Relaxed structures from a DFT study of an adlayer of atomic Si on Si-terminated HfSi(210) (axes b < c < a)

They can include metastable forms and reference structures, such as a clean host or a free molecule. Learned potentials proposed many of the starting structures, and made any amorphous part.

A slab (Hf24Si34), relaxed in rev-vdW-DF2 with the first 20 atoms held:
58
Lattice="11.48 0 0 -4.7718 9.3161 0 0 0 22.5" pbc="T T F"
Si 0.788 1.233 6
Si 4.815 4.577 6
Si -1.598 5.891 6
Si 2.429 9.235 6
Hf 9.566 1.217 6.156
Hf 3.223 2.393 6.156
Hf 7.18 5.875 6.156
Hf 0.837 7.051 6.156
Hf 6.514 2.595 6.669
Hf 0.172 3.771 6.669
Hf 4.129 7.253 6.669
Hf -2.214 8.428 6.669
Si 4.923 0.411 6.825
Si 8.95 3.754 6.825
Si 2.537 5.069 6.825
Si 6.564 8.412 6.825
Si 2.329 3.303 8.543
Si 7.395 4.618 8.543
Si -0.057 7.961 8.543
Si 5.009 9.276 8.543
Hf 0.736 1.103 8.736
Hf 4.694 4.621 8.741
Hf -1.648 5.766 8.74
Hf 2.302 9.284 8.75
Hf 9.169 2.468 9.233
Hf 1.629 5.992 9.182
Hf 6.793 7.135 9.25
Hf 4.022 1.34 9.26
Si 0.044 3.761 9.348
Si -2.316 8.422 9.338
Si 6.459 2.522 9.358
Si 4.088 7.167 9.378
Si 4.911 3.282 11.115
Si 2.58 7.984 11.131
Hf 2.219 3.349 11.174
Hf 7.321 4.542 11.227
Si -2.538 6.756 11.24
Hf 4.993 9.222 11.231
Si -0.124 2.115 11.269
Hf -0.147 8.001 11.254
Hf 1.55 0.084 11.589
Hf 6.704 1.238 11.712
Hf -0.803 4.791 11.672
Si 1.619 5.875 11.833
Hf 4.371 5.885 11.777
Si 9.063 2.643 12.014
Si 3.906 1.178 12.061
Si 6.703 7.276 12.063
Si 3.736 8.094 13.43
Si 3.714 3.129 13.519
Si 6.085 3.307 13.468
Si 1.4 8.531 13.642
Si 8.981 1.103 13.797
Si 0.233 6.348 13.783
Si 6.62 5.655 13.875
Si 2.464 5.113 13.966
Si 6.766 1.329 14.623
Si 4.452 6.239 14.633

A slab (Hf24Si36), relaxed in rev-vdW-DF2 with the first 20 atoms held:
60
Lattice="11.48 0 0 -4.7718 9.3161 0 0 0 22.5" pbc="T T F"
Si 0.788 1.233 6
Si 4.815 4.577 6
Si -1.598 5.891 6
Si 2.429 9.235 6
Hf 9.566 1.217 6.156
Hf 3.223 2.393 6.156
Hf 7.18 5.875 6.156
Hf 0.837 7.051 6.156
Hf 6.514 2.595 6.669
Hf 0.172 3.771 6.669
Hf 4.129 7.253 6.669
Hf -2.214 8.428 6.669
Si 4.923 0.411 6.825
Si 8.95 3.754 6.825
Si 2.537 5.069 6.825
Si 6.564 8.412 6.825
Si 2.329 3.303 8.543
Si 7.395 4.618 8.543
Si -0.057 7.961 8.543
Si 5.009 9.276 8.543
Hf 0.743 1.113 8.742
Hf 4.691 4.614 8.739
Hf -1.643 5.771 8.742
Hf 2.305 9.272 8.739
Hf 4.018 1.34 9.243
Hf 9.188 2.48 9.247
Hf 1.632 5.998 9.242
Hf 6.802 7.137 9.247
Si 6.471 2.503 9.357
Si 0.066 3.8 9.354
Si 4.085 7.162 9.357
Si -2.32 8.459 9.353
Si -0.132 2.103 11.111
Si 4.96 3.271 11.124
Si -2.518 6.761 11.11
Si 2.573 7.929 11.123
Hf 2.269 3.328 11.182
Hf -0.116 7.987 11.182
Hf 7.365 4.561 11.27
Hf 4.979 9.219 11.269
Hf 6.739 1.182 11.691
Hf 4.352 5.84 11.69
Hf 1.569 0.09 11.772
Hf -0.818 4.748 11.772
Si 4.025 1.146 12.025
Si 9.018 2.595 11.985
Si 1.639 5.804 12.024
Si 6.631 7.254 11.986
Si -0.47 2.05 13.534
Si 6.052 3.161 13.481
Si -2.857 6.7 13.532
Si 3.666 7.822 13.477
Si 2.357 1.912 13.629
Si 3.765 3.806 13.578
Si -0.027 6.569 13.629
Si 1.378 8.465 13.578
Si 8.885 0.872 13.787
Si 6.495 5.529 13.788
Si 6.712 1.209 14.661
Si 4.322 5.869 14.658

A slab (Hf24Si36), relaxed in rev-vdW-DF2 with the first 20 atoms held:
60
Lattice="11.48 0 0 -4.7718 9.3161 0 0 0 22.5" pbc="T T F"
Si 0.788 1.233 6
Si 4.815 4.577 6
Si -1.598 5.891 6
Si 2.429 9.235 6
Hf 9.566 1.217 6.156
Hf 3.223 2.393 6.156
Hf 7.18 5.875 6.156
Hf 0.837 7.051 6.156
Hf 6.514 2.595 6.669
Hf 0.172 3.771 6.669
Hf 4.129 7.253 6.669
Hf -2.214 8.428 6.669
Si 4.923 0.411 6.825
Si 8.95 3.754 6.825
Si 2.537 5.069 6.825
Si 6.564 8.412 6.825
Si 2.329 3.303 8.543
Si 7.395 4.618 8.543
Si -0.057 7.961 8.543
Si 5.009 9.276 8.543
Hf 0.754 1.104 8.72
Hf 4.685 4.614 8.729
Hf 2.301 9.274 8.731
Hf -1.664 5.777 8.762
Hf 4.037 1.353 9.217
Hf 9.181 2.479 9.215
Si 6.462 2.511 9.338
Hf 1.64 6.006 9.258
Hf 6.806 7.133 9.268
Si 4.083 7.166 9.342
Si 0.059 3.828 9.357
Si -2.307 8.45 9.366
Si -0.169 2.091 11.019
Si 4.897 3.296 11.112
Si 2.591 7.971 11.139
Hf 7.327 4.489 11.238
Si -2.536 6.722 11.184
Hf -0.109 8.041 11.239
Hf 5.014 9.187 11.235
Hf 2.206 3.332 11.263
Hf 1.542 0.114 11.689
Hf 6.73 1.231 11.682
Hf 4.378 5.875 11.656
Hf -0.803 4.726 11.817
Si 9.075 2.559 11.918
Si 3.941 1.242 12.002
Si 1.632 5.836 12.024
Si 6.694 7.238 12.042
Si -0.232 1.812 13.41
Si 5.876 3.143 13.443
Si -1.958 7.77 13.413
Si 3.587 3.845 13.536
Si 3.795 7.852 13.455
Si -2.653 5.476 13.632
Si 1.56 8.571 13.623
Si 8.969 0.913 13.707
Si 6.494 5.453 13.738
Si 0.154 6.709 13.83
Si 4.348 5.865 14.609
Si 6.835 1.325 14.671

A slab (Hf24Si36), relaxed in rev-vdW-DF2 with the first 20 atoms held:
60
Lattice="11.48 0 0 -4.7718 9.3161 0 0 0 22.5" pbc="T T F"
Si 0.788 1.233 6
Si 4.815 4.577 6
Si -1.598 5.891 6
Si 2.429 9.235 6
Hf 9.566 1.217 6.156
Hf 3.223 2.393 6.156
Hf 7.18 5.875 6.156
Hf 0.837 7.051 6.156
Hf 6.514 2.595 6.669
Hf 0.172 3.771 6.669
Hf 4.129 7.253 6.669
Hf -2.214 8.428 6.669
Si 4.923 0.411 6.825
Si 8.95 3.754 6.825
Si 2.537 5.069 6.825
Si 6.564 8.412 6.825
Si 2.329 3.303 8.543
Si 7.395 4.618 8.543
Si -0.057 7.961 8.543
Si 5.009 9.276 8.543
Hf 0.75 1.111 8.73
Hf 4.691 4.623 8.745
Hf -1.633 5.764 8.739
Hf 2.301 9.28 8.734
Hf 4.018 1.342 9.217
Hf 6.79 7.13 9.243
Hf 9.179 2.478 9.266
Hf 1.626 5.994 9.263
Si -2.325 8.46 9.344
Si 6.461 2.512 9.356
Si 0.07 3.776 9.375
Si 4.072 7.169 9.353
Si -0.139 2.016 11.114
Si 4.965 3.298 11.134
Si -2.545 6.76 11.078
Si 2.535 7.936 11.098
Hf 2.282 3.342 11.202
Hf -0.147 8.006 11.186
Hf 7.382 4.545 11.274
Hf 4.919 9.179 11.261
Hf 6.709 1.204 11.692
Hf -0.794 4.786 11.748
Hf 4.348 5.865 11.691
Hf 1.591 0.068 11.752
Si 3.996 1.179 11.97
Si 6.63 7.279 11.972
Si 9.068 2.583 12.072
Si 1.649 5.84 12.067
Si 0.449 2.922 13.284
Si 3.623 7.866 13.443
Si 6.091 3.219 13.484
Si -2.771 6.816 13.496
Si 3.828 3.903 13.633
Si 1.332 8.481 13.6
Si -0.071 6.596 13.656
Si 8.87 0.934 13.769
Si 2.53 1.92 13.812
Si 6.567 5.59 13.792
Si 6.701 1.236 14.622
Si 4.391 5.97 14.666

A slab (Hf24Si36), relaxed in rev-vdW-DF2 with the first 20 atoms held:
60
Lattice="11.48 0 0 -4.7718 9.3161 0 0 0 22.5" pbc="T T F"
Si 0.788 1.233 6
Si 4.815 4.577 6
Si -1.598 5.891 6
Si 2.429 9.235 6
Hf 9.566 1.217 6.156
Hf 3.223 2.393 6.156
Hf 7.18 5.875 6.156
Hf 0.837 7.051 6.156
Hf 6.514 2.595 6.669
Hf 0.172 3.771 6.669
Hf 4.129 7.253 6.669
Hf -2.214 8.428 6.669
Si 4.923 0.411 6.825
Si 8.95 3.754 6.825
Si 2.537 5.069 6.825
Si 6.564 8.412 6.825
Si 2.329 3.303 8.543
Si 7.395 4.618 8.543
Si -0.057 7.961 8.543
Si 5.009 9.276 8.543
Hf 0.751 1.109 8.736
Hf 4.686 4.63 8.737
Hf -1.635 5.767 8.736
Hf 2.3 9.288 8.737
Hf 4.019 1.337 9.238
Hf 1.632 5.995 9.239
Si 6.454 2.517 9.347
Hf 9.169 2.474 9.255
Hf 6.782 7.132 9.255
Si 4.067 7.175 9.347
Si 0.061 3.781 9.365
Si -2.326 8.44 9.365
Si -0.165 2.041 11.105
Si 4.936 3.3 11.095
Si -2.552 6.7 11.102
Si 2.55 7.958 11.095
Hf 2.26 3.356 11.206
Hf -0.127 8.015 11.208
Hf 7.33 4.518 11.267
Hf 4.943 9.176 11.266
Hf 1.604 0.111 11.733
Hf 6.704 1.218 11.688
Hf -0.785 4.771 11.73
Hf 4.319 5.876 11.688
Si 4.011 1.208 11.996
Si 1.626 5.864 11.999
Si 9.065 2.612 12.052
Si 6.678 7.272 12.051
Si 0.441 2.941 13.289
Si -1.95 7.581 13.289
Si 6.043 3.223 13.437
Si 3.657 7.88 13.437
Si 3.789 3.903 13.642
Si 1.405 8.562 13.64
Si 8.883 0.952 13.742
Si 6.5 5.611 13.742
Si 2.499 1.922 13.836
Si 0.119 6.579 13.833
Si 6.747 1.311 14.648
Si 4.363 5.968 14.648

A slab (Hf24Si38), relaxed in rev-vdW-DF2 with the first 20 atoms held:
62
Lattice="11.48 0 0 -4.7718 9.3161 0 0 0 22.5" pbc="T T F"
Si 0.788 1.233 6
Si 4.815 4.577 6
Si -1.598 5.891 6
Si 2.429 9.235 6
Hf 9.566 1.217 6.156
Hf 3.223 2.393 6.156
Hf 7.18 5.875 6.156
Hf 0.837 7.051 6.156
Hf 6.514 2.595 6.669
Hf 0.172 3.771 6.669
Hf 4.129 7.253 6.669
Hf -2.214 8.428 6.669
Si 4.923 0.411 6.825
Si 8.95 3.754 6.825
Si 2.537 5.069 6.825
Si 6.564 8.412 6.825
Si 2.329 3.303 8.543
Si 7.395 4.618 8.543
Si -0.057 7.961 8.543
Si 5.009 9.276 8.543
Hf 0.741 1.103 8.742
Hf 4.687 4.612 8.739
Hf -1.627 5.762 8.723
Hf 2.303 9.283 8.732
Hf 4.015 1.344 9.239
Hf 9.173 2.471 9.242
Hf 1.633 6.004 9.248
Hf 6.791 7.133 9.219
Si 6.459 2.511 9.35
Si 0.071 3.78 9.357
Si 4.075 7.164 9.351
Si -2.317 8.444 9.361
Si -0.153 2.08 11.13
Si 4.977 3.309 11.149
Si -2.542 6.714 11.094
Si 2.547 7.965 11.114
Hf 2.272 3.374 11.236
Hf 7.395 4.516 11.2
Hf -0.16 8.014 11.252
Hf 4.975 9.16 11.261
Hf 1.588 0.094 11.745
Hf 6.765 1.222 11.679
Hf -0.782 4.767 11.696
Hf 4.35 5.877 11.711
Si 6.685 7.213 11.919
Si 4.059 1.204 12
Si 9.097 2.619 12.023
Si 1.628 5.885 12.039
Si 0.442 3.069 13.393
Si 6.275 3.319 13.45
Si -2.245 7.321 13.498
Si 3.658 7.831 13.485
Si 1.394 8.569 13.602
Si -0.22 0.825 13.761
Si 8.922 0.858 13.761
Si 2.621 2.072 13.787
Si 4.044 3.994 13.766
Si 6.958 5.745 13.801
Si 0.08 6.615 13.884
Si 6.797 1.327 14.677
Si 4.69 6.056 14.682
Si -2.981 9.315 14.716

A slab (Hf24Si38), relaxed in rev-vdW-DF2 with the first 20 atoms held:
62
Lattice="11.48 0 0 -4.7718 9.3161 0 0 0 22.5" pbc="T T F"
Si 0.788 1.233 6
Si 4.815 4.577 6
Si -1.598 5.891 6
Si 2.429 9.235 6
Hf 9.566 1.217 6.156
Hf 3.223 2.393 6.156
Hf 7.18 5.875 6.156
Hf 0.837 7.051 6.156
Hf 6.514 2.595 6.669
Hf 0.172 3.771 6.669
Hf 4.129 7.253 6.669
Hf -2.214 8.428 6.669
Si 4.923 0.411 6.825
Si 8.95 3.754 6.825
Si 2.537 5.069 6.825
Si 6.564 8.412 6.825
Si 2.329 3.303 8.543
Si 7.395 4.618 8.543
Si -0.057 7.961 8.543
Si 5.009 9.276 8.543
Hf 0.738 1.107 8.739
Hf 4.689 4.615 8.741
Hf -1.633 5.765 8.726
Hf 2.302 9.282 8.731
Hf 4.016 1.345 9.241
Hf 9.166 2.471 9.249
Hf 1.634 6.001 9.228
Hf 6.795 7.136 9.249
Si 6.459 2.515 9.348
Si 0.064 3.786 9.353
Si 4.079 7.165 9.353
Si -2.317 8.439 9.353
Si -0.18 2.091 11.12
Si 4.955 3.302 11.128
Si -2.542 6.703 11.111
Si 2.555 7.963 11.1
Hf 2.246 3.368 11.231
Hf 7.371 4.508 11.233
Hf -0.131 8.028 11.214
Hf 4.973 9.149 11.264
Hf 1.58 0.122 11.695
Hf 6.753 1.214 11.674
Hf -0.792 4.763 11.702
Hf 4.332 5.874 11.726
Si 4.054 1.209 11.992
Si 9.08 2.619 12.036
Si 1.61 5.893 11.996
Si 6.702 7.216 12.001
Si -1.918 7.649 13.284
Si 0.411 3.053 13.39
Si 6.187 3.25 13.435
Si 3.619 7.825 13.474
Si 1.39 8.584 13.605
Si -0.245 0.79 13.694
Si 3.957 3.917 13.729
Si 8.901 0.837 13.764
Si 2.574 2.012 13.762
Si 6.608 5.649 13.779
Si 0.118 6.59 13.897
Si 6.784 1.313 14.702
Si 4.459 5.988 14.706
Si -3.025 9.276 14.717

A slab (Hf24Si38), relaxed in rev-vdW-DF2 with the first 20 atoms held:
62
Lattice="11.48 0 0 -4.7718 9.3161 0 0 0 22.5" pbc="T T F"
Si 0.788 1.233 6
Si 4.815 4.577 6
Si -1.598 5.891 6
Si 2.429 9.235 6
Hf 9.566 1.217 6.156
Hf 3.223 2.393 6.156
Hf 7.18 5.875 6.156
Hf 0.837 7.051 6.156
Hf 6.514 2.595 6.669
Hf 0.172 3.771 6.669
Hf 4.129 7.253 6.669
Hf -2.214 8.428 6.669
Si 4.923 0.411 6.825
Si 8.95 3.754 6.825
Si 2.537 5.069 6.825
Si 6.564 8.412 6.825
Si 2.329 3.303 8.543
Si 7.395 4.618 8.543
Si -0.057 7.961 8.543
Si 5.009 9.276 8.543
Hf 0.738 1.111 8.741
Hf 4.687 4.613 8.731
Hf -1.648 5.774 8.749
Hf 2.296 9.277 8.733
Hf 4.018 1.356 9.226
Hf 1.648 6.005 9.216
Si 6.468 2.511 9.348
Hf 9.182 2.474 9.256
Si 0.078 3.785 9.343
Hf 6.804 7.129 9.251
Si 4.089 7.165 9.342
Si -2.316 8.457 9.363
Si -0.165 2.084 11.123
Si 4.98 3.336 11.136
Si 2.55 7.948 11.086
Hf 2.261 3.392 11.222
Hf 7.412 4.529 11.241
Si -2.507 6.776 11.189
Hf -0.134 8.032 11.219
Hf 4.971 9.142 11.265
Hf 1.592 0.15 11.736
Hf 6.76 1.21 11.682
Hf -0.814 4.732 11.683
Hf 4.352 5.892 11.707
Si 4.057 1.253 11.971
Si 9.086 2.554 12.019
Si 1.575 5.92 12.008
Si 6.723 7.243 11.982
Si 0.395 3.105 13.399
Si 6.188 3.224 13.46
Si 3.514 7.779 13.49
Si -1.645 7.951 13.531
Si -2.421 5.674 13.644
Si 1.212 8.554 13.565
Si -0.271 0.841 13.683
Si 2.584 2.132 13.75
Si 3.993 3.983 13.713
Si 8.866 0.794 13.776
Si 6.671 5.585 13.791
Si 1.783 0.146 14.745
Si 6.725 1.255 14.667
Si 4.527 6.019 14.76

A slab (Hf24Si38), relaxed in rev-vdW-DF2 with the first 20 atoms held:
62
Lattice="11.48 0 0 -4.7718 9.3161 0 0 0 22.5" pbc="T T F"
Si 0.788 1.233 6
Si 4.815 4.577 6
Si -1.598 5.891 6
Si 2.429 9.235 6
Hf 9.566 1.217 6.156
Hf 3.223 2.393 6.156
Hf 7.18 5.875 6.156
Hf 0.837 7.051 6.156
Hf 6.514 2.595 6.669
Hf 0.172 3.771 6.669
Hf 4.129 7.253 6.669
Hf -2.214 8.428 6.669
Si 4.923 0.411 6.825
Si 8.95 3.754 6.825
Si 2.537 5.069 6.825
Si 6.564 8.412 6.825
Si 2.329 3.303 8.543
Si 7.395 4.618 8.543
Si -0.057 7.961 8.543
Si 5.009 9.276 8.543
Hf 4.688 4.615 8.723
Hf 2.302 9.273 8.723
Hf 0.734 1.114 8.753
Hf -1.651 5.772 8.753
Hf 4.02 1.35 9.244
Hf 9.183 2.472 9.248
Hf 1.634 6.008 9.244
Hf 6.797 7.13 9.248
Si 6.463 2.508 9.329
Si 4.077 7.166 9.329
Si 0.073 3.798 9.388
Si -2.313 8.456 9.388
Si 4.963 3.312 11.107
Si 2.578 7.971 11.107
Si -0.145 2.069 11.158
Hf 2.271 3.367 11.231
Hf 7.375 4.492 11.21
Si -2.531 6.727 11.157
Hf -0.115 8.025 11.231
Hf 4.989 9.151 11.21
Hf 6.774 1.225 11.649
Hf 4.388 5.883 11.649
Hf 1.591 0.114 11.82
Hf -0.795 4.772 11.819
Si 4.049 1.218 12.018
Si 9.102 2.569 11.97
Si 1.663 5.876 12.018
Si 6.716 7.227 11.97
Si 0.529 2.976 13.405
Si 6.12 3.175 13.417
Si -1.857 7.632 13.405
Si 3.734 7.833 13.417
Si 3.91 3.928 13.582
Si 1.524 8.587 13.582
Si -0.248 0.737 13.676
Si 8.917 0.874 13.707
Si -2.634 5.394 13.676
Si 6.531 5.532 13.706
Si 2.637 2.008 13.883
Si 0.252 6.666 13.883
Si 6.837 1.3 14.704
Si 4.45 5.958 14.704

A slab (Hf24Si40), relaxed in rev-vdW-DF2 with the first 20 atoms held:
64
Lattice="11.48 0 0 -4.7718 9.3161 0 0 0 22.5" pbc="T T F"
Si 0.788 1.233 6
Si 4.815 4.577 6
Si -1.598 5.891 6
Si 2.429 9.235 6
Hf 9.566 1.217 6.156
Hf 3.223 2.393 6.156
Hf 7.18 5.875 6.156
Hf 0.837 7.051 6.156
Hf 6.514 2.595 6.669
Hf 0.172 3.771 6.669
Hf 4.129 7.253 6.669
Hf -2.214 8.428 6.669
Si 4.923 0.411 6.825
Si 8.95 3.754 6.825
Si 2.537 5.069 6.825
Si 6.564 8.412 6.825
Si 2.329 3.303 8.543
Si 7.395 4.618 8.543
Si -0.057 7.961 8.543
Si 5.009 9.276 8.543
Hf 0.747 1.11 8.733
Hf 4.691 4.611 8.733
Hf -1.639 5.768 8.733
Hf 2.305 9.269 8.733
Hf 4.013 1.348 9.235
Hf 9.177 2.47 9.233
Hf 1.627 6.006 9.235
Hf 6.791 7.128 9.233
Si 6.471 2.498 9.344
Si 0.072 3.788 9.339
Si 4.085 7.156 9.344
Si -2.314 8.446 9.339
Si -0.143 2.105 11.123
Si 4.978 3.311 11.127
Si -2.529 6.763 11.123
Si 2.592 7.969 11.127
Hf 2.256 3.372 11.248
Hf -0.13 8.03 11.248
Hf 7.417 4.511 11.252
Hf 5.031 9.17 11.252
Hf 1.587 0.123 11.684
Hf 6.774 1.215 11.692
Hf -0.798 4.781 11.684
Hf 4.388 5.873 11.691
Si 4.064 1.225 11.979
Si 9.116 2.572 11.976
Si 1.678 5.883 11.98
Si 6.73 7.23 11.976
Si 0.447 3.157 13.456
Si 6.181 3.181 13.457
Si -1.939 7.814 13.455
Si 3.795 7.838 13.458
Si -0.198 0.93 13.688
Si 2.592 2.091 13.749
Si 3.995 3.947 13.697
Si -2.583 5.587 13.688
Si 0.207 6.75 13.749
Si 1.609 8.605 13.697
Si 8.959 0.881 13.753
Si 6.573 5.539 13.753
Si 1.757 0.149 14.785
Si 6.89 1.34 14.78
Si -0.628 4.807 14.786
Si 4.504 5.997 14.78

A slab (Hf24Si40), relaxed in rev-vdW-DF2 with the first 20 atoms held:
64
Lattice="11.48 0 0 -4.7718 9.3161 0 0 0 22.5" pbc="T T F"
Si 0.788 1.233 6
Si 4.815 4.577 6
Si -1.598 5.891 6
Si 2.429 9.235 6
Hf 9.566 1.217 6.156
Hf 3.223 2.393 6.156
Hf 7.18 5.875 6.156
Hf 0.837 7.051 6.156
Hf 6.514 2.595 6.669
Hf 0.172 3.771 6.669
Hf 4.129 7.253 6.669
Hf -2.214 8.428 6.669
Si 4.923 0.411 6.825
Si 8.95 3.754 6.825
Si 2.537 5.069 6.825
Si 6.564 8.412 6.825
Si 2.329 3.303 8.543
Si 7.395 4.618 8.543
Si -0.057 7.961 8.543
Si 5.009 9.276 8.543
Hf 0.743 1.119 8.73
Hf 4.689 4.609 8.726
Hf -1.644 5.773 8.724
Hf 2.303 9.275 8.739
Hf 4.015 1.349 9.225
Hf 1.625 6.015 9.194
Hf 6.78 7.132 9.24
Hf 9.189 2.483 9.26
Si 0.074 3.794 9.329
Si 6.474 2.509 9.391
Si 4.072 7.154 9.357
Si -2.325 8.447 9.354
Si -0.162 2.104 11.131
Si 4.99 3.344 11.151
Hf 2.248 3.372 11.22
Si -2.468 6.795 11.151
Si 2.611 7.962 11.158
Hf -0.121 8.066 11.187
Hf 7.443 4.566 11.288
Hf 5.006 9.15 11.265
Hf 1.582 0.134 11.722
Hf -0.793 4.78 11.66
Hf 4.359 5.87 11.722
Hf 6.768 1.198 11.776
Si 4.038 1.269 11.944
Si 1.642 5.909 11.922
Si 9.087 2.581 12.027
Si 6.746 7.205 11.991
Si 0.427 3.193 13.459
Si 6.267 3.313 13.561
Si -1.628 8.161 13.628
Si 8.855 0.562 13.742
Si -0.34 0.998 13.651
Si 2.575 2.111 13.729
Si 4.014 3.922 13.739
Si -2.274 5.885 13.735
Si 0.722 8.776 13.78
Si 5.048 7.519 13.909
Si 6.837 5.644 13.993
Si 1.319 6.533 14.198
Si 1.639 0.232 14.783
Si 6.808 1.252 14.761
Si -0.392 4.951 14.774
Si 3.547 5.953 14.752

A slab (Hf24Si40), relaxed in rev-vdW-DF2 with the first 20 atoms held:
64
Lattice="11.48 0 0 -4.7718 9.3161 0 0 0 22.5" pbc="T T F"
Si 0.788 1.233 6
Si 4.815 4.577 6
Si -1.598 5.891 6
Si 2.429 9.235 6
Hf 9.566 1.217 6.156
Hf 3.223 2.393 6.156
Hf 7.18 5.875 6.156
Hf 0.837 7.051 6.156
Hf 6.514 2.595 6.669
Hf 0.172 3.771 6.669
Hf 4.129 7.253 6.669
Hf -2.214 8.428 6.669
Si 4.923 0.411 6.825
Si 8.95 3.754 6.825
Si 2.537 5.069 6.825
Si 6.564 8.412 6.825
Si 2.329 3.303 8.543
Si 7.395 4.618 8.543
Si -0.057 7.961 8.543
Si 5.009 9.276 8.543
Hf 0.743 1.107 8.742
Hf 4.687 4.607 8.731
Hf -1.647 5.773 8.73
Hf 2.303 9.27 8.728
Hf 4.022 1.345 9.232
Hf 6.788 7.133 9.234
Si 6.468 2.5 9.339
Hf 9.176 2.481 9.253
Si 0.067 3.794 9.338
Hf 1.633 6.006 9.254
Si 4.078 7.16 9.339
Si -2.312 8.442 9.342
Si -0.142 2.087 11.126
Si 4.958 3.306 11.123
Si -2.545 6.755 11.125
Si 2.576 7.975 11.123
Hf 2.248 3.37 11.246
Hf 7.369 4.52 11.23
Hf -0.136 8.015 11.249
Hf 4.997 9.191 11.257
Hf 1.623 0.102 11.689
Hf 6.78 1.22 11.681
Hf -0.808 4.773 11.664
Hf 4.356 5.874 11.682
Si 4.073 1.215 11.973
Si 9.098 2.588 12.028
Si 1.626 5.881 12.03
Si 6.696 7.259 11.951
Si 0.473 3.081 13.421
Si 3.724 7.831 13.443
Si 6.171 3.166 13.458
Si -1.832 7.771 13.478
Si -0.201 0.808 13.599
Si -2.705 5.635 13.613
Si 1.505 8.569 13.582
Si 3.977 3.928 13.681
Si 6.471 5.562 13.692
Si 8.95 0.856 13.807
Si 2.602 2.057 13.787
Si 0.233 6.638 13.945
Si -1.646 3.633 14.278
Si 6.815 1.266 14.725
Si 1.748 0.083 14.77
Si 4.43 5.985 14.769

A slab (Hf24Si40), relaxed in rev-vdW-DF2 with the first 20 atoms held:
64
Lattice="11.48 0 0 -4.7718 9.3161 0 0 0 22.5" pbc="T T F"
Si 0.788 1.233 6
Si 4.815 4.577 6
Si -1.598 5.891 6
Si 2.429 9.235 6
Hf 9.566 1.217 6.156
Hf 3.223 2.393 6.156
Hf 7.18 5.875 6.156
Hf 0.837 7.051 6.156
Hf 6.514 2.595 6.669
Hf 0.172 3.771 6.669
Hf 4.129 7.253 6.669
Hf -2.214 8.428 6.669
Si 4.923 0.411 6.825
Si 8.95 3.754 6.825
Si 2.537 5.069 6.825
Si 6.564 8.412 6.825
Si 2.329 3.303 8.543
Si 7.395 4.618 8.543
Si -0.057 7.961 8.543
Si 5.009 9.276 8.543
Hf -1.644 5.774 8.737
Hf 2.311 9.274 8.737
Hf 0.739 1.115 8.762
Hf 4.683 4.603 8.755
Hf 4 1.33 9.179
Hf 9.184 2.495 9.223
Hf 1.654 5.994 9.231
Hf 6.787 7.138 9.233
Si 6.445 2.507 9.384
Si 0.07 3.791 9.381
Si 4.078 7.165 9.4
Si -2.327 8.424 9.384
Si 2.589 8.021 11.147
Si -0.106 2.129 11.191
Si 4.948 3.284 11.209
Hf 7.306 4.531 11.186
Si -2.534 6.691 11.153
Hf -0.124 7.964 11.176
Hf 4.948 9.276 11.214
Hf 2.231 3.361 11.259
Hf 1.481 0.054 11.828
Si 3.939 1.147 11.81
Hf 6.697 1.205 11.805
Hf -0.748 4.788 11.84
Hf 4.37 5.825 11.827
Si 9.041 2.611 11.882
Si 1.66 5.984 11.945
Si 6.593 7.261 11.955
Si -1.281 7.032 13.497
Si 3.583 9.047 13.639
Si 10.568 0.891 13.729
Si 6.603 5.475 13.724
Si 7.444 3.143 13.781
Si 3.324 3.663 13.819
Si 0.025 9.274 13.77
Si 2.854 1.364 14.024
Si -3.515 7.452 14.04
Si 9.802 3.128 14.098
Si 1.328 4.875 14.055
Si 2.904 6.769 14.087
Si 6.74 1.067 14.736
Si -0.789 5.135 14.924
Si 4.562 5.34 14.879
Si 0.965 0.246 14.98

A slab (Hf24Si42), relaxed in rev-vdW-DF2 with the first 20 atoms held:
66
Lattice="11.48 0 0 -4.7718 9.3161 0 0 0 22.5" pbc="T T F"
Si 0.788 1.233 6
Si 4.815 4.577 6
Si -1.598 5.891 6
Si 2.429 9.235 6
Hf 9.566 1.217 6.156
Hf 3.223 2.393 6.156
Hf 7.18 5.875 6.156
Hf 0.837 7.051 6.156
Hf 6.514 2.595 6.669
Hf 0.172 3.771 6.669
Hf 4.129 7.253 6.669
Hf -2.214 8.428 6.669
Si 4.923 0.411 6.825
Si 8.95 3.754 6.825
Si 2.537 5.069 6.825
Si 6.564 8.412 6.825
Si 2.329 3.303 8.543
Si 7.395 4.618 8.543
Si -0.057 7.961 8.543
Si 5.009 9.276 8.543
Hf 0.773 1.088 8.707
Hf 4.685 4.62 8.721
Hf -1.637 5.767 8.75
Hf 2.291 9.279 8.743
Hf 9.171 2.478 9.197
Hf 6.803 7.137 9.211
Hf 4.012 1.333 9.251
Si 0.061 3.778 9.343
Hf 1.634 5.986 9.27
Si 6.436 2.511 9.354
Si 4.059 7.175 9.357
Si -2.304 8.425 9.44
Si -0.143 2.014 10.998
Si 4.941 3.355 11.119
Si 2.542 8.045 11.15
Hf 2.211 3.408 11.203
Hf 7.338 4.488 11.175
Si -2.475 6.616 11.202
Hf 4.961 9.144 11.205
Hf -0.161 7.999 11.502
Hf 4.382 5.899 11.715
Hf 6.596 1.299 11.797
Hf -0.745 4.591 11.821
Hf 1.453 0.033 11.875
Si 9.032 2.442 11.852
Si 6.71 7.144 11.926
Si 3.881 1.28 11.952
Si 1.629 5.98 12.046
Si 0.808 2.25 13.314
Si -1.443 6.491 13.599
Si 3.988 7.919 13.591
Si 7.577 3.171 13.702
Si 3.534 4.187 13.676
Si 6.526 5.388 13.703
Si 1.77 8.658 13.684
Si 10.449 0.423 13.818
Si 1.276 4.43 13.938
Si 3.149 0.271 14.132
Si 4.545 2.143 14.117
Si 9.914 2.726 14.064
Si -3.57 7.228 14.11
Si 4.539 5.965 14.776
Si -0.12 7.939 14.838
Si 6.606 1.425 14.885
Si -0.796 4.711 15.004
Si 0.958 0.005 15.069
